Relaxed structures from a DFT study of these cases:
- an O vacancy with added Cl near the interface of amorphous SiO2 on amorphous InGaZnO4
- an O vacancy near the interface of amorphous SiO2 on amorphous InGaZnO4

They can include metastable forms and reference structures, such as a clean host or a free molecule. Learned potentials proposed many of the starting structures, and made any amorphous part.

A periodic cell (ClGa20In20O149Si35Zn20, charge +1), relaxed in HSE06:
245
Lattice="11 0 0 0 11 0 0 0 26.3236" pbc="T T T"
Si 9.303 10.069 0.036
O 7.613 9.961 0.153
O 9.762 0.53 0.374
O 6.738 1.901 0.5
O 1.551 7.514 0.525
Zn 8.859 2.123 0.614
O 4.647 3.74 0.598
Zn 0.434 5.828 0.559
Ga 6.277 0.152 0.713
O 2.168 2.515 0.728
O 2.159 10.457 0.831
In 5.384 5.793 0.882
O 9.526 6.058 0.985
O 6.632 7.45 1.098
O 10 9.032 1.102
In 8.6 7.614 1.847
Ga 0.91 8.754 1.9
Zn 3.007 3.892 1.974
O 9.068 3.278 2.138
In 1.912 1.032 2.19
O 1.075 4.782 2.177
O 6.01 10.804 2.471
O 4.306 5.459 2.666
Zn 4.581 9.431 2.717
Ga 10.698 3.668 2.828
O 2.684 8.501 2.855
O 10.957 7.546 3.101
O 0.711 10.284 3.144
O 5.966 2.908 3.203
O 0.457 2.065 3.293
O 3.134 2.537 3.421
Zn 7.831 2.606 3.407
O 3.489 10.969 3.383
O 8.148 8.601 3.606
Zn 3.659 7.034 3.743
Ga 5.546 4.584 3.797
Zn 7.435 10.376 3.784
O 6.998 5.707 3.895
Zn 0.823 5.967 3.852
In 5.005 1.272 4.027
O 8.533 0.952 4.151
Ga 2.219 9.879 4.164
O 5.101 8.293 4.272
O 10.326 4.641 4.42
In 10.606 0.674 4.596
Zn 6.839 7.505 4.798
In 9.936 8.248 4.769
O 2.39 6.238 4.976
Ga 2.474 2.22 5.131
O 6.229 10.992 5.242
In 8.402 5.043 5.334
O 1.65 0.579 5.433
O 4.756 4.65 5.456
O 7.312 3.279 5.569
O 10.07 10.015 5.72
O 8.596 7.033 5.838
O 2.572 9.107 5.75
O 4.129 1.839 5.916
Zn 5.084 9.475 5.929
O 1.762 3.656 6.032
In 7.938 1.321 6.249
O 10.115 1.941 6.235
Zn 10.832 3.746 6.193
O 0.195 7.218 6.173
Ga 3.089 4.958 6.261
Ga 1.947 7.573 6.521
Ga 5.644 3.626 6.769
O 6.216 8.082 6.872
O 9.477 4.873 7.246
In 2.037 10.588 7.307
O 3.143 6.455 7.43
O 6.134 1.934 7.5
Ga 9.99 6.73 7.504
O 4.236 10.252 7.545
Zn 9.891 10.02 7.638
Ga 4.505 1.084 7.686
O 6.558 5.011 7.683
O 3.893 3.956 7.767
Zn 5.281 6.609 7.843
O 7.883 10.733 7.765
Ga 7.446 8.879 7.977
Zn 10.503 1.82 8.259
O 8.597 2.291 8.32
O 9.187 8.259 8.258
O 1.698 8.697 8.268
O 0.297 0.054 8.411
O 2.79 1.349 8.447
Ga 7.99 4.076 8.522
Ga 2.555 3.155 8.712
O 0.384 6.255 8.792
O 0.712 3.361 8.858
Ga 7.063 1.232 9.098
In 2.286 7.039 9.448
O 4.489 7.644 9.366
O 5.175 0.731 9.616
Ga 10.822 4.773 9.69
O 6.833 8.943 9.718
In 4.783 9.68 9.669
O 6.822 3.153 9.815
O 8.968 4.989 9.837
Zn 0.964 9.65 9.97
O 3.354 3.223 10.478
O 7.779 0.532 10.667
Zn 5.259 3.862 10.694
O 2.921 10.168 10.734
O 3.35 5.946 10.901
In 8.432 9.495 10.947
O 10.383 10.234 10.909
In 3.196 1.179 10.98
O 6.184 5.682 11.047
Ga 4.889 6.944 11.066
O 1.36 8.03 11.184
O 9.955 2.374 11.326
Ga 8.017 5.715 11.303
O 0.464 5.028 11.428
In 7.921 2.426 11.476
Zn 2.372 4.512 11.681
O 8.882 7.256 11.745
Ga 10.719 0.8 11.845
O 4.766 8.558 11.998
O 1.395 1.526 12.053
O 5.96 2.717 12.304
O 8.288 4.278 12.445
In 0.094 6.976 12.477
Zn 10.303 3.904 12.589
In 2.672 8.874 12.725
O 7.567 9.492 12.833
O 3.744 1.512 13.044
O 9.95 0.108 13.446
Ga 5.696 9.454 13.412
O 5.996 0.336 13.536
Si 5.266 1.795 13.49
O 2.656 4.331 13.583
O 2.088 6.929 13.629
Zn 8.29 7.813 13.688
O 10.194 8.421 13.724
O 1.297 10.033 13.727
Zn 7.968 0.167 13.793
O 10.224 5.639 13.852
In 1.972 2.258 13.981
O 8.31 2.08 14.116
O 10.9 2.836 14.149
O 4.574 6.25 14.107
In 7.05 3.879 14.181
Si 10.777 9.863 14.156
Si 3.006 5.769 14.31
O 7.117 5.886 14.286
O 3.996 9.491 14.372
O 6.398 8.226 14.616
O 5.494 2.713 14.782
Si 5.905 6.728 14.938
Si 9.592 2.535 15.028
Si 9.903 5.399 15.386
O 8.977 4.024 15.51
O 10.348 10.04 15.722
O 2.163 2.069 15.943
O 2.915 5.577 15.902
Si 3.994 9.761 15.987
O 0.212 5.102 16.243
O 9.851 1.571 16.275
Cl 8.996 6.979 16.313
O 5.349 10.607 16.263
O 7.898 10.884 16.401
O 5.852 6.555 16.546
O 2.702 10.56 16.502
Si 9.51 0.025 16.669
O 4.093 8.403 16.851
Si 2.421 1.04 17.125
Si 6.495 0.204 17.208
O 4.452 3.811 17.207
Si 3.358 4.979 17.331
O 6.266 1.793 17.411
Si 4.964 7.325 17.682
Si 0.53 5.18 17.816
O 3.724 1.437 18.017
Si 4.93 2.501 18.02
O 1.979 4.5 18.042
O 1.175 0.983 18.152
O 4.003 6.157 18.24
O 9.884 10.718 18.192
O 0.555 6.74 18.262
O 10.371 4.408 18.62
O 6.513 10.516 18.665
O 5.819 8.022 18.887
Si 10.903 0.641 19.064
O 10.009 1.931 19.438
O 5.306 2.938 19.528
O 2.516 8.038 19.498
Si 1.118 7.251 19.679
Si 5.868 9.462 19.699
Si 10.223 3.446 19.905
O 4.326 9.787 20.086
O 0.131 8.282 20.436
O 0.364 10.903 20.403
O 3.081 3.868 20.587
O 1.365 5.953 20.592
Si 3.318 8.71 20.732
O 0.579 3.469 20.762
Si 4.665 3.713 20.775
O 8.982 3.969 20.807
O 5.264 5.212 20.886
O 6.638 9.57 21.115
Si 1.727 4.498 21.162
Si 0.629 9.587 21.278
O 4.1 7.561 21.57
O 2.205 9.441 21.644
Si 5.009 6.314 22.034
O 4.934 2.901 22.134
Si 8.751 3.846 22.397
O 6.475 6.844 22.402
Si 6.733 10.206 22.631
O 7.506 2.887 22.693
O 10.842 9.685 22.662
O 6.052 0.672 22.774
O 1.832 4.697 22.753
O 8.915 7.903 22.824
O 8.325 10.46 22.869
Si 6.069 2.251 23.063
O 10.131 3.348 23.056
O 8.476 5.297 23.118
Si 7.828 6.798 23.237
O 4.307 5.554 23.303
Si 9.421 9.375 23.319
O 6.127 9.234 23.746
Si 2.874 5.064 23.912
O 5.709 2.632 24.601
Si 10.568 3.429 24.615
O 2.338 6.36 24.736
O 0.742 2.352 24.849
O 2.968 3.713 24.814
O 7.56 6.903 24.837
O 9.629 9.429 24.911
O 2.982 0.931 25.118
O 2.816 9.1 25.073
O 10.89 4.928 25.178
Si 2.251 2.376 25.438
O 9.143 3.172 25.375
In 6.177 8.445 25.599
In 8.685 5.248 25.654
Si 2.74 7.593 25.707
Si 3.162 10.489 25.881
Si 5.93 3.16 26.115
O 6.822 4.533 26.214
O 4.293 7.286 26.17
O 4.775 10.31 26.304

A periodic cell (Ga20In20O150Si35Zn20), relaxed in r2SCAN:
245
Lattice="11 0 0 0 11 0 0 0 26.3236" pbc="T T T"
O 4.768 10.294 0.018
Si 9.3 10.062 0.057
O 7.606 9.953 0.157
O 9.756 0.527 0.403
O 6.743 1.892 0.496
O 1.542 7.498 0.528
O 4.637 3.72 0.613
Zn 0.445 5.801 0.57
Ga 6.284 0.147 0.736
Zn 8.857 2.119 0.673
O 2.161 2.518 0.738
O 2.129 10.438 0.835
In 5.389 5.782 0.892
O 9.536 6.035 0.982
O 6.62 7.455 1.134
O 10 9.019 1.116
In 8.61 7.577 1.886
Ga 0.915 8.739 1.908
Zn 3.008 3.893 1.991
In 1.929 1.024 2.205
O 9.056 3.301 2.166
O 1.095 4.78 2.184
O 6.042 10.787 2.496
O 4.306 5.445 2.676
Zn 4.624 9.396 2.731
Ga 10.707 3.669 2.84
O 2.711 8.479 2.852
O 10.957 7.521 3.097
O 5.986 2.897 3.168
O 0.723 10.253 3.174
O 0.454 2.052 3.279
O 3.155 2.525 3.426
O 3.523 10.947 3.366
Zn 7.853 2.611 3.472
O 8.161 8.59 3.632
Ga 5.577 4.574 3.786
Zn 3.686 7.02 3.758
Zn 7.468 10.358 3.813
O 7.031 5.705 3.881
Zn 0.84 5.965 3.887
In 5.046 1.252 4.032
O 8.557 0.932 4.156
Ga 2.256 9.862 4.17
O 5.135 8.268 4.293
O 10.362 4.637 4.433
In 10.635 0.663 4.615
Zn 6.868 7.488 4.848
In 9.963 8.257 4.788
O 2.42 6.227 4.979
Ga 2.525 2.213 5.152
O 6.259 10.957 5.269
O 1.698 0.565 5.429
O 4.794 4.636 5.446
In 8.421 5.018 5.357
O 7.338 3.231 5.533
O 8.62 7.018 5.846
O 2.643 9.087 5.751
O 10.063 10.023 5.77
O 4.188 1.837 5.933
O 1.803 3.652 6.031
Zn 5.109 9.437 5.962
O 10.152 1.944 6.237
Zn 10.881 3.744 6.225
O 0.232 7.206 6.157
In 7.978 1.28 6.287
Ga 3.132 4.96 6.262
Ga 1.979 7.572 6.552
Ga 5.663 3.584 6.762
O 6.256 8.054 6.909
O 9.521 4.844 7.238
In 2.104 10.576 7.318
O 3.2 6.451 7.432
O 6.194 1.915 7.523
Ga 10.032 6.704 7.508
O 4.29 10.223 7.574
Ga 4.582 1.05 7.727
O 6.609 4.976 7.655
Zn 9.938 9.998 7.707
O 3.944 3.958 7.765
O 7.911 10.708 7.835
Zn 5.329 6.569 7.883
Ga 7.483 8.845 8.043
Zn 10.546 1.811 8.264
O 8.64 2.249 8.336
O 9.236 8.234 8.258
O 1.729 8.673 8.255
O 0.359 0.061 8.399
O 2.856 1.341 8.457
Ga 8.007 4.032 8.559
Ga 2.604 3.153 8.71
O 0.446 6.217 8.747
O 0.757 3.341 8.802
Ga 7.14 1.171 9.171
O 4.528 7.616 9.386
In 2.333 7.006 9.471
O 5.242 0.706 9.644
Ga 10.852 4.739 9.66
O 6.853 3.11 9.838
O 9.003 4.98 9.813
O 6.893 8.906 9.789
In 4.853 9.646 9.754
Zn 1.019 9.641 9.965
O 3.414 3.228 10.463
Zn 5.304 3.877 10.705
O 2.953 10.16 10.736
O 7.825 0.483 10.786
O 10.422 10.256 10.828
O 3.408 5.921 10.944
In 3.24 1.179 10.964
O 6.247 5.683 10.995
Ga 4.939 6.928 11.106
In 8.521 9.372 11.081
O 9.982 2.446 11.209
O 1.41 8.041 11.152
Ga 8.081 5.754 11.306
O 0.543 5.018 11.353
In 7.949 2.427 11.544
O 9.039 7.277 11.54
Ga 10.736 0.857 11.715
Zn 2.405 4.474 11.683
O 1.41 1.598 11.951
O 4.821 8.566 12.006
O 5.943 2.728 12.323
O 8.307 4.307 12.439
In 0.077 6.986 12.409
Zn 10.358 3.93 12.55
In 2.666 8.902 12.739
O 3.739 1.477 13.049
O 7.64 9.368 13.006
O 9.961 0.181 13.315
O 6.013 0.302 13.471
Si 5.265 1.763 13.495
Ga 5.724 9.411 13.476
O 2.629 4.34 13.59
O 2.022 6.973 13.621
O 10.283 8.532 13.6
Zn 7.989 0.177 13.702
O 10.358 5.564 13.738
O 1.35 10.212 13.704
In 1.947 2.221 13.949
O 8.295 2.086 14.048
O 10.896 2.802 14.102
O 4.463 6.345 14.134
Si 10.812 9.974 14.063
In 7.008 3.896 14.184
O 6.938 5.885 14.181
Si 2.921 5.801 14.308
Zn 8.401 7.971 14.253
O 3.969 9.504 14.372
O 5.496 2.643 14.813
O 6.301 8.262 14.806
Si 9.564 2.604 14.976
Si 5.829 6.728 14.967
Si 9.799 5.573 15.255
O 8.936 4.095 15.382
O 10.293 10.139 15.615
O 8.997 6.866 15.653
O 2.166 2.071 15.925
O 2.812 5.592 15.903
Si 3.958 9.758 15.99
O 0.045 5.226 16.228
O 9.778 1.653 16.256
O 5.289 10.647 16.255
O 7.851 10.914 16.38
O 2.654 10.543 16.518
Si 9.465 0.091 16.611
O 5.779 6.472 16.576
O 4.068 8.402 16.861
Si 2.394 1.042 17.114
Si 6.452 0.223 17.193
O 4.34 3.811 17.218
Si 3.239 4.985 17.332
O 6.226 1.812 17.423
Si 4.906 7.291 17.691
Si 0.393 5.244 17.777
O 3.69 1.422 18.03
Si 4.877 2.512 18.014
O 1.838 4.529 18.02
O 1.139 1.03 18.138
O 9.859 10.753 18.129
O 3.896 6.156 18.255
O 0.465 6.788 18.284
O 10.26 4.459 18.622
O 6.474 10.502 18.644
O 5.752 7.995 18.91
Si 10.858 0.67 19.029
O 9.957 1.954 19.424
O 5.276 2.957 19.522
O 2.464 8.073 19.5
Si 1.067 7.276 19.686
Si 5.828 9.455 19.686
Si 10.163 3.474 19.889
O 4.292 9.811 20.088
O 0.312 10.92 20.371
O 0.084 8.297 20.468
O 3.042 3.878 20.555
O 1.344 5.987 20.611
O 0.528 3.499 20.741
Si 3.277 8.738 20.732
Si 4.628 3.736 20.76
O 8.933 3.972 20.83
O 5.22 5.24 20.873
Si 1.691 4.513 21.142
O 6.603 9.561 21.11
Si 0.585 9.622 21.273
O 4.062 7.589 21.581
O 2.165 9.481 21.645
Si 4.978 6.337 22.031
O 4.899 2.933 22.132
Si 8.723 3.841 22.42
O 6.456 6.848 22.402
Si 6.679 10.203 22.628
O 5.996 0.675 22.747
O 7.473 2.886 22.727
O 1.816 4.674 22.744
O 10.795 9.74 22.658
O 8.894 7.911 22.838
O 8.268 10.464 22.897
Si 6.022 2.252 23.061
O 10.107 3.335 23.073
O 8.455 5.296 23.155
O 4.289 5.562 23.303
Si 7.802 6.806 23.253
Si 9.389 9.392 23.33
O 6.064 9.236 23.749
Si 2.854 5.058 23.904
O 5.658 2.607 24.607
Si 10.563 3.4 24.631
O 2.311 6.358 24.723
O 0.745 2.324 24.844
O 2.96 3.712 24.817
O 7.534 6.916 24.855
O 9.624 9.436 24.921
O 2.993 0.924 25.137
O 2.815 9.092 25.08
O 10.902 4.903 25.186
Si 2.252 2.371 25.448
O 9.144 3.141 25.406
In 8.682 5.234 25.646
In 6.155 8.45 25.619
Si 2.73 7.578 25.707
Si 3.156 10.476 25.899
Si 5.914 3.142 26.115
O 6.808 4.52 26.187
O 4.284 7.266 26.166
